Relaxed structures from a DFT study of these cases:
- Pt on Ta's site in TaSi2 (P6222)
- Pt on Si's site in TaSi2 (P6222)

They can include metastable forms and reference structures, such as a clean host or a free molecule. Learned potentials proposed many of the starting structures, and made any amorphous part.

A periodic cell (PtSi162Ta80), relaxed in r2SCAN:
243
Lattice="14.3266 0 0 -7.1633 12.4072 0 0 0 19.6811" pbc="T T T"
Si 1.19 0.647 1.066
Si 10.597 0.604 1.093
Si 5.91 0.657 1.097
Pt -1.194 2.068 1.093
Ta 3.589 2.075 1.099
Ta 8.349 2.06 1.099
Si 1.342 3.532 1.093
Si 6.029 3.478 1.097
Si 10.749 3.488 1.066
Si -1.232 4.843 1.12
Si 3.545 4.804 1.093
Si 8.302 4.788 1.093
Ta -3.569 6.181 1.093
Ta 1.204 6.207 1.087
Ta 5.978 6.208 1.093
Si -1.134 7.612 1.094
Si 3.639 7.618 1.09
Si 8.414 7.615 1.093
Si -3.639 8.928 1.093
Si 1.136 8.925 1.09
Si 5.91 8.931 1.094
Ta -1.202 10.334 1.093
Ta 3.571 10.336 1.087
Ta -5.982 10.362 1.093
Si 1.23 11.739 1.093
Si 6.007 11.7 1.12
Si -3.526 11.755 1.093
Ta 2.363 0.027 3.27
Si -0.029 1.329 3.312
Si 4.776 1.315 3.282
Si 9.556 1.316 3.284
Si 2.383 2.82 3.284
Si 7.162 2.82 3.282
Si 11.968 2.807 3.312
Ta -0.003 4.14 3.28
Ta 4.781 4.14 3.284
Ta 9.576 4.108 3.27
Si -2.388 5.447 3.29
Si 7.171 5.442 3.281
Si 2.388 5.456 3.28
Si 0.003 6.952 3.28
Si 4.778 6.96 3.279
Si 9.552 6.959 3.279
Ta -2.389 8.274 3.28
Ta 2.388 8.271 3.276
Ta 7.165 8.269 3.28
Si -4.776 9.584 3.279
Si -0.003 9.583 3.279
Si 4.772 9.591 3.28
Si -2.395 11.101 3.281
Si 2.388 11.087 3.28
Si 7.163 11.096 3.29
Ta -0.005 12.403 3.284
Ta 4.779 12.403 3.28
Si 3.632 0.657 5.466
Si 8.413 0.652 5.471
Si 13.181 0.654 5.485
Ta 1.193 2.067 5.478
Ta 5.969 2.068 5.469
Ta 10.745 2.069 5.478
Si -1.242 3.482 5.485
Si 3.526 3.484 5.471
Si 8.307 3.479 5.466
Si 1.252 4.786 5.468
Si 6.032 4.792 5.469
Si 10.803 4.783 5.473
Ta -1.19 6.199 5.466
Ta 3.584 6.204 5.466
Ta 8.362 6.201 5.466
Si -3.639 7.617 5.465
Si 1.137 7.618 5.468
Si 5.915 7.617 5.465
Si -1.139 8.926 5.465
Si 3.638 8.925 5.468
Si 8.414 8.926 5.465
Ta -3.586 10.342 5.466
Ta 1.191 10.339 5.466
Ta 5.966 10.344 5.466
Si -6.028 11.76 5.473
Si -1.257 11.751 5.469
Si 3.524 11.757 5.468
Si 1.134 0.655 7.659
Si 5.909 0.655 7.655
Si 10.685 0.656 7.658
Ta -1.194 2.068 7.663
Ta 3.582 2.068 7.655
Ta 8.357 2.067 7.655
Si 1.254 3.48 7.658
Si 6.029 3.481 7.655
Si 10.805 3.481 7.659
Si -1.249 4.792 7.657
Si 3.524 4.792 7.655
Si 8.301 4.79 7.653
Ta -3.579 6.206 7.651
Ta 1.195 6.204 7.653
Ta 5.97 6.205 7.653
Si -1.137 7.615 7.654
Si 3.639 7.616 7.654
Si 8.415 7.615 7.653
Si -3.64 8.928 7.653
Si 1.136 8.927 7.654
Si 5.912 8.928 7.654
Ta -1.194 10.338 7.653
Ta 3.581 10.339 7.653
Ta 8.355 10.337 7.651
Si -3.526 11.753 7.653
Si 1.252 11.751 7.655
Si 6.025 11.751 7.657
Ta 2.389 -0.001 9.841
Ta 7.163 0 9.84
Ta 11.939 0 9.84
Si 0.002 1.31 9.843
Si 4.775 1.312 9.841
Si 9.55 1.312 9.841
Si 2.389 2.824 9.841
Si 7.163 2.824 9.841
Si 11.937 2.826 9.843
Ta 0 4.136 9.84
Ta 4.776 4.136 9.84
Ta 9.55 4.136 9.841
Si -2.388 5.449 9.841
Si 2.389 5.448 9.84
Si 7.164 5.448 9.84
Si 0 6.96 9.84
Si 4.776 6.96 9.841
Si 9.551 6.96 9.84
Ta -2.388 8.272 9.84
Ta 2.388 8.271 9.84
Ta 7.164 8.271 9.84
Si -4.776 9.583 9.84
Si 0 9.583 9.841
Si 4.776 9.583 9.84
Si -2.389 11.095 9.84
Si 2.387 11.095 9.84
Si 7.164 11.094 9.841
Si 3.639 0.655 12.028
Si 8.414 0.655 12.028
Si 13.191 0.654 12.025
Ta 1.194 2.068 12.028
Ta 5.969 2.068 12.028
Ta 10.745 2.068 12.028
Si -1.252 3.482 12.025
Si 3.524 3.481 12.028
Si 8.299 3.48 12.028
Si 1.252 4.792 12.027
Si 6.028 4.792 12.027
Si 10.802 4.793 12.027
Ta -1.194 6.205 12.027
Ta 3.582 6.204 12.028
Ta 8.357 6.204 12.028
Si -3.64 7.615 12.028
Si 1.136 7.615 12.027
Si 5.912 7.616 12.028
Si -1.137 8.926 12.028
Si 3.639 8.928 12.027
Si 8.415 8.928 12.028
Ta -3.581 10.339 12.028
Ta 1.194 10.339 12.028
Ta 5.969 10.338 12.027
Si -6.026 11.75 12.027
Si -1.252 11.751 12.027
Si 3.524 11.75 12.027
Si 1.137 0.658 14.211
Si 5.912 0.656 14.214
Si 10.686 0.654 14.21
Ta -1.194 2.068 14.204
Ta 3.583 2.068 14.215
Ta 8.356 2.067 14.215
Si 1.253 3.482 14.21
Si 6.027 3.48 14.214
Si 10.801 3.478 14.211
Si -1.254 4.791 14.209
Si 3.524 4.791 14.213
Si 8.3 4.792 14.214
Ta 1.195 6.203 14.213
Ta 5.971 6.203 14.215
Ta 10.742 6.202 14.217
Si -1.136 7.613 14.215
Si 3.641 7.617 14.213
Si 8.414 7.616 14.215
Si -3.639 8.927 14.215
Si 1.134 8.926 14.213
Si 5.911 8.93 14.215
Ta -5.966 10.341 14.217
Ta -1.195 10.339 14.215
Ta 3.581 10.339 14.213
Si -3.525 11.751 14.214
Si 1.251 11.752 14.213
Si 6.029 11.752 14.209
Ta 2.386 0.006 16.401
Ta 11.94 0 16.39
Si 0.007 1.319 16.383
Si 4.778 1.312 16.4
Si 9.556 1.309 16.399
Si 2.383 2.827 16.399
Si 7.16 2.824 16.4
Si 11.932 2.817 16.383
Ta -0.001 4.136 16.39
Ta 4.777 4.138 16.402
Ta 9.553 4.13 16.401
Si -2.381 5.443 16.395
Si 2.393 5.447 16.397
Si 7.166 5.45 16.403
Si -0.003 6.953 16.401
Si 4.779 6.964 16.399
Si 9.549 6.96 16.403
Ta -2.388 8.266 16.402
Ta 2.388 8.271 16.399
Ta 7.163 8.277 16.402
Si -4.774 9.583 16.403
Si -0.003 9.579 16.399
Si 4.778 9.59 16.401
Si -2.391 11.093 16.403
Si 2.383 11.096 16.397
Si 7.156 11.1 16.395
Ta -0.001 12.405 16.402
Si 3.634 0.663 18.588
Si 8.408 0.66 18.587
Si 13.191 0.69 18.556
Ta 1.196 2.063 18.588
Ta 5.969 2.068 18.592
Ta 10.743 2.073 18.588
Si -1.252 3.446 18.556
Si 3.531 3.476 18.587
Si 8.304 3.473 18.588
Si 1.246 4.79 18.584
Si 6.029 4.794 18.588
Si 10.803 4.791 18.578
Ta -1.183 6.168 18.597
Ta 3.588 6.206 18.584
Ta 8.356 6.206 18.588
Si -3.639 7.614 18.589
Si 1.14 7.615 18.585
Si 5.911 7.625 18.587
Si -1.135 8.918 18.587
Si 3.636 8.928 18.585
Si 8.415 8.929 18.589
Ta -3.581 10.337 18.588
Ta 1.187 10.337 18.584
Ta 5.958 10.375 18.597
Si -1.253 11.749 18.588
Si -6.028 11.752 18.578
Si 3.53 11.753 18.584

A periodic cell (PtSi161Ta81), relaxed in r2SCAN:
243
Lattice="14.3266 0 0 -7.1633 12.4072 0 0 0 19.6811" pbc="T T T"
Ta 3.625 2.058 0.989
Si 1.161 0.662 1.092
Si 5.904 0.656 1.103
Si 10.686 0.659 1.091
Ta 8.356 2.068 1.092
Ta 13.123 2.059 1.09
Si 1.269 3.466 1.13
Si 6.025 3.48 1.084
Si 10.801 3.478 1.094
Si -1.253 4.787 1.092
Si 3.522 4.79 1.094
Si 8.303 4.792 1.091
Ta 1.195 6.209 1.096
Ta 5.973 6.205 1.096
Ta 10.739 6.202 1.087
Si -1.137 7.618 1.092
Si 3.638 7.613 1.096
Si 8.415 7.613 1.093
Si -3.635 8.923 1.089
Si 1.137 8.931 1.092
Si 5.913 8.929 1.093
Ta -1.187 10.339 1.091
Ta 3.586 10.345 1.094
Ta 8.357 10.332 1.096
Si -3.518 11.755 1.079
Si 1.25 11.753 1.091
Si 6.031 11.754 1.095
Ta 7.165 0.003 3.28
Ta 11.937 0.003 3.28
Si 9.551 1.314 3.28
Si 0.097 1.365 3.264
Si 4.679 1.365 3.296
Pt 2.388 2.787 3.28
Si 7.157 2.822 3.279
Si 11.946 2.822 3.281
Ta 9.551 4.135 3.28
Ta -0.048 4.177 3.288
Ta 4.823 4.177 3.272
Si 2.388 5.369 3.28
Si -2.403 5.451 3.279
Si 7.179 5.451 3.282
Si 0.004 6.963 3.283
Si 4.772 6.963 3.277
Si 9.551 6.956 3.28
Ta -2.387 8.275 3.282
Ta 2.388 8.278 3.28
Ta 7.162 8.275 3.278
Si -4.776 9.568 3.28
Si 0 9.588 3.281
Si 4.776 9.588 3.279
Si -2.388 11.101 3.277
Si 2.388 11.1 3.28
Si 7.164 11.101 3.283
Ta -4.776 12.325 3.28
Si 3.506 3.466 5.43
Si 3.614 0.662 5.468
Si 8.416 0.659 5.47
Si 13.198 0.656 5.457
Ta 5.979 2.059 5.471
Ta 10.747 2.068 5.468
Si -1.249 3.48 5.476
Si 8.301 3.478 5.467
Si 1.253 4.79 5.466
Si 6.028 4.787 5.468
Si 10.799 4.792 5.469
Ta -1.197 6.205 5.464
Ta 3.581 6.209 5.465
Ta 8.363 6.202 5.473
Si -3.639 7.613 5.468
Si 1.138 7.613 5.465
Si 5.913 7.618 5.468
Si -1.137 8.929 5.467
Si 3.638 8.931 5.469
Si 8.411 8.923 5.471
Ta -3.581 10.332 5.464
Ta 1.19 10.345 5.466
Ta 5.963 10.339 5.469
Si -6.033 11.755 5.481
Si -1.255 11.754 5.466
Si 3.525 11.753 5.469
Ta 1.15 2.058 5.572
Si 3.529 4.781 7.643
Si 1.136 0.639 7.687
Si 5.905 0.653 7.653
Si 10.686 0.655 7.656
Ta -1.183 2.071 7.659
Ta 3.57 2.067 7.654
Ta 8.357 2.067 7.658
Si 1.259 3.502 7.677
Si 6.02 3.479 7.653
Si 10.806 3.481 7.656
Si -1.249 4.797 7.657
Si 8.297 4.788 7.656
Ta 1.197 6.215 7.662
Ta 5.967 6.202 7.654
Ta 10.742 6.203 7.657
Si -1.137 7.616 7.656
Si 3.635 7.616 7.657
Si 8.413 7.613 7.657
Si -3.64 8.928 7.655
Si 1.135 8.93 7.653
Si 5.914 8.928 7.656
Ta -1.195 10.339 7.656
Ta 3.583 10.341 7.657
Ta 8.353 10.333 7.659
Si -3.525 11.751 7.651
Si 1.252 11.752 7.655
Si 6.02 11.753 7.656
Ta 7.161 0.001 9.84
Si -0.003 1.314 9.849
Si 4.775 1.314 9.84
Si 9.552 1.312 9.841
Si 2.388 2.825 9.847
Si 7.161 2.825 9.839
Si 11.938 2.823 9.845
Ta 4.777 4.139 9.845
Ta 9.552 4.134 9.842
Si -2.389 5.449 9.842
Si 7.163 5.448 9.841
Si 2.393 5.45 9.84
Si -0.001 6.962 9.843
Si 4.775 6.958 9.842
Si 9.55 6.96 9.842
Ta -2.388 8.271 9.842
Ta 2.387 8.273 9.842
Ta 7.163 8.27 9.842
Si -4.775 9.582 9.842
Si -0.001 9.584 9.841
Si 4.775 9.583 9.843
Si -2.389 11.094 9.841
Si 2.386 11.096 9.841
Si 7.159 11.093 9.844
Ta 4.773 12.406 9.846
Ta -0.005 4.139 9.85
Ta -4.773 12.404 9.851
Si 3.641 0.656 12.029
Si 8.414 0.656 12.026
Si 13.189 0.655 12.031
Ta 1.194 2.068 12.03
Ta 5.969 2.068 12.026
Ta 10.744 2.068 12.029
Si -1.254 3.48 12.031
Si 3.524 3.482 12.029
Si 8.299 3.48 12.027
Si 1.254 4.793 12.028
Si 6.028 4.792 12.028
Si 10.802 4.791 12.028
Ta -1.194 6.204 12.029
Ta 3.582 6.205 12.03
Ta 8.357 6.203 12.028
Si -3.64 7.615 12.028
Si 1.135 7.617 12.027
Si 5.911 7.616 12.028
Si -1.136 8.927 12.027
Si 3.639 8.928 12.028
Si 8.415 8.926 12.028
Ta -3.582 10.338 12.029
Ta 1.193 10.34 12.028
Ta 5.969 10.339 12.03
Si -6.03 11.75 12.03
Si -1.252 11.751 12.025
Si 3.522 11.752 12.029
Si 1.134 0.656 14.212
Si 5.913 0.655 14.211
Si 10.688 0.656 14.215
Ta -1.194 2.068 14.215
Ta 3.582 2.068 14.212
Ta 8.358 2.068 14.213
Si 1.251 3.482 14.212
Si 6.03 3.48 14.21
Si 10.804 3.48 14.215
Si -1.252 4.792 14.214
Si 3.522 4.793 14.214
Si 8.3 4.791 14.213
Ta -3.582 6.203 14.214
Ta 1.193 6.205 14.212
Ta 5.97 6.204 14.213
Si -1.135 7.616 14.214
Si 3.64 7.617 14.214
Si 8.415 7.615 14.214
Si -3.64 8.926 14.214
Si 1.136 8.928 14.213
Si 5.912 8.927 14.215
Ta -5.969 10.338 14.213
Ta -1.193 10.339 14.211
Ta 3.583 10.34 14.214
Si -3.521 11.75 14.212
Si 1.254 11.752 14.213
Si 6.027 11.751 14.216
Ta 11.941 0.001 16.402
Si 0.001 1.314 16.401
Si 4.778 1.314 16.393
Si 9.551 1.312 16.401
Si 2.387 2.825 16.395
Si 7.164 2.823 16.397
Si 11.941 2.825 16.403
Ta -0.002 4.139 16.396
Ta 4.78 4.139 16.391
Ta 9.55 4.134 16.4
Si -2.387 5.448 16.4
Si 7.164 5.449 16.399
Si 2.382 5.45 16.401
Si 0.001 6.958 16.4
Si 4.777 6.962 16.399
Si 9.552 6.96 16.399
Ta -2.387 8.27 16.399
Ta 2.389 8.273 16.399
Ta 7.164 8.271 16.399
Si -4.776 9.582 16.399
Si 0 9.583 16.399
Si 4.776 9.584 16.4
Si -2.384 11.093 16.397
Si 2.389 11.096 16.4
Si 7.165 11.094 16.4
Ta -4.778 12.404 16.391
Ta 0.003 12.406 16.396
Si 3.64 0.639 18.554
Si 8.416 0.655 18.585
Si 13.197 0.653 18.588
Ta 1.206 2.067 18.587
Ta 5.958 2.071 18.583
Ta 10.745 2.067 18.583
Si -1.245 3.479 18.588
Si 3.516 3.502 18.565
Si 8.296 3.481 18.586
Si 1.246 4.781 18.598
Si 6.025 4.797 18.585
Si 10.805 4.788 18.585
Ta -1.192 6.202 18.587
Ta 3.579 6.215 18.58
Ta 8.36 6.203 18.585
Si -3.638 7.613 18.585
Si 1.141 7.616 18.584
Si 5.912 7.616 18.586
Si -1.138 8.928 18.586
Si 3.641 8.93 18.589
Si 8.415 8.928 18.586
Ta -3.577 10.333 18.583
Ta 1.192 10.341 18.585
Ta 5.97 10.339 18.586
Si -6.026 11.751 18.59
Si -1.244 11.753 18.585
Si 3.523 11.752 18.587
